Relaxed structures: Fm-3m CaF2(110) on Cmce BaSiN2(010)

2 cells of CaF2(110) on 1 of BaSiN2(010), with [001] along [100]; the film is strained by +3.2% and −1.3% in the plane and −0.3% along its normal. The learned potential PET-MAD placed the film on the substrate, for up to three pairs of terminations. DFT then relaxed up to 6 Å on each side of the interface, with the rest of the substrate held and the rest of the film rigid, and the same atoms of each slab alone.

The interface (16 Ba, 20 Ca, 40 F, 32 N and 16 Si atoms), relaxed in r2SCAN+rVV10:
124
Lattice="5.5994 0 0 0 7.5741 0 0 0 53.76" pbc="T T F"
Ba 2.805 0.371 6.634
Ba 0.004 3.434 6.627
N 0 0.67 7.342
N 2.801 3.132 7.343
N 1.401 5.685 7.429
N 4.201 5.688 7.426
Si 2.802 4.818 7.908
Si 0.002 6.558 7.907
Si 0.003 1.087 9.068
Si 2.803 2.716 9.07
N 1.403 1.901 9.632
N 4.201 1.9 9.633
N 2.803 4.391 9.641
N 0.002 6.987 9.638
Ba 0.001 4.317 10.364
Ba 2.803 7.06 10.361
Ba 0 0.492 12.31
Ba 2.8 3.295 12.31
N 2.8 0.611 13.026
N 0 3.176 13.026
N 1.4 5.681 13.075
N 4.2 5.681 13.075
Si 0 4.85 13.62
Si 2.8 6.511 13.62
Si 2.8 1.063 14.741
Si 0 2.724 14.741
N 1.4 1.893 15.286
N 4.2 1.893 15.286
N 0 4.398 15.336
N 2.8 6.963 15.336
Ba 2.8 4.279 16.051
Ba 0 7.082 16.051
Ba 2.8 0.492 17.996
Ba 0 3.295 17.996
N 0 0.611 18.711
N 2.8 3.176 18.711
N 1.4 5.681 18.761
N 4.2 5.681 18.761
Si 2.8 4.85 19.306
Si 0 6.511 19.306
Si 0 1.063 20.427
Si 2.8 2.724 20.427
N 1.4 1.893 20.971
N 4.2 1.893 20.971
N 2.8 4.398 21.021
N 0 6.963 21.021
Ba 0 4.279 21.737
Ba 2.8 7.082 21.737
Ba 0.001 0.503 23.643
Ba 2.801 3.266 23.699
N 2.798 0.614 24.421
N 0.003 3.152 24.44
N 1.394 5.671 24.411
N 4.209 5.672 24.414
Si 0.002 4.829 24.972
Si 2.8 6.495 24.973
Si 2.8 1.003 26.188
Si 0.002 2.732 26.177
N 1.392 1.866 26.699
N 4.209 1.868 26.692
N 0.002 4.419 26.721
N 2.8 6.889 26.674
Ba 5.597 7.099 27.099
Ba 2.805 4.157 27.436
Ca 0.017 1.725 29.587
F 1.297 7.259 29.619
F 4.325 7.257 29.616
F 1.394 3.594 29.699
F 4.233 3.594 29.697
Ca 0.014 5.375 29.902
Ca 2.814 7.344 31.418
F 1.403 1.644 31.492
F 4.23 1.644 31.491
Ca 2.816 3.509 31.563
F 1.437 5.427 31.623
F 4.193 5.428 31.624
Ca 0.016 1.627 33.432
F 1.424 7.34 33.435
F 4.207 7.341 33.435
F 1.414 3.519 33.455
F 4.218 3.519 33.454
Ca 0.016 5.447 33.497
F 1.41 1.642 35.356
F 4.222 1.643 35.355
Ca 2.816 3.537 35.356
F 1.41 5.43 35.356
F 4.222 5.43 35.355
Ca 2.816 7.324 35.356
Ca 0.017 1.643 37.268
F 1.422 3.537 37.268
F 4.21 3.536 37.268
Ca 0.017 5.431 37.268
F 1.422 7.324 37.268
F 4.21 7.323 37.268
F 1.41 1.642 39.181
F 4.222 1.643 39.18
Ca 2.816 3.537 39.18
F 1.41 5.43 39.181
F 4.222 5.43 39.18
Ca 2.816 7.324 39.18
Ca 0.017 1.643 41.092
F 1.422 3.537 41.092
F 4.21 3.536 41.093
Ca 0.017 5.431 41.092
F 1.422 7.324 41.092
F 4.21 7.323 41.093
F 1.413 1.642 43.015
F 4.224 1.642 43.014
Ca 2.817 3.537 42.976
F 1.413 5.429 43.015
F 4.224 5.429 43.014
Ca 2.817 7.324 42.976
F 1.408 3.534 44.891
F 4.219 3.535 44.889
F 1.408 7.321 44.891
F 4.219 7.322 44.889
Ca 0.015 1.641 45.007
Ca 0.015 5.428 45.007
Ca 2.815 3.534 46.645
Ca 2.815 7.321 46.645
F 1.504 1.639 46.848
F 4.129 1.641 46.843
F 1.504 5.426 46.848
F 4.129 5.428 46.843

The strained slab of Fm-3m CaF2(110) alone (20 Ca and 40 F atoms), relaxed in r2SCAN+rVV10:
60
Lattice="5.5994 0 0 0 7.5741 0 0 0 30.72" pbc="T T F"
F 1.348 3.512 6.758
F 4.311 3.512 6.757
F 1.348 7.299 6.758
F 4.311 7.299 6.757
Ca 0.03 1.619 6.938
Ca 0.03 5.406 6.938
Ca 2.83 3.513 8.588
Ca 2.83 7.3 8.588
F 1.435 1.619 8.699
F 4.223 1.619 8.699
F 1.435 5.406 8.699
F 4.223 5.406 8.699
Ca 0.03 1.62 10.612
F 1.434 3.513 10.576
F 4.225 3.514 10.576
Ca 0.03 5.407 10.612
F 1.434 7.3 10.576
F 4.225 7.3 10.576
F 1.423 1.62 12.492
F 4.235 1.621 12.491
Ca 2.829 3.514 12.491
F 1.423 5.407 12.492
F 4.235 5.408 12.491
Ca 2.829 7.301 12.491
Ca 0.029 1.621 14.404
F 1.435 3.514 14.403
F 4.223 3.514 14.404
Ca 0.029 5.408 14.404
F 1.435 7.301 14.403
F 4.223 7.301 14.404
F 1.423 1.62 16.316
F 4.235 1.621 16.315
Ca 2.829 3.514 16.316
F 1.423 5.407 16.316
F 4.235 5.408 16.315
Ca 2.829 7.301 16.316
Ca 0.029 1.621 18.228
F 1.435 3.514 18.227
F 4.223 3.514 18.228
Ca 0.029 5.408 18.228
F 1.435 7.301 18.227
F 4.223 7.301 18.228
F 4.237 1.619 20.15
Ca 2.83 3.514 20.111
F 4.237 5.406 20.15
Ca 2.83 7.301 20.111
F 1.426 1.619 20.15
F 1.426 5.406 20.15
F 1.421 3.511 22.026
F 4.232 3.512 22.025
F 1.421 7.298 22.026
F 4.232 7.299 22.025
Ca 0.028 1.618 22.142
Ca 0.028 5.406 22.142
Ca 2.828 3.511 23.781
Ca 2.828 7.298 23.781
F 1.517 1.617 23.983
F 4.142 1.618 23.978
F 1.517 5.404 23.983
F 4.142 5.405 23.978
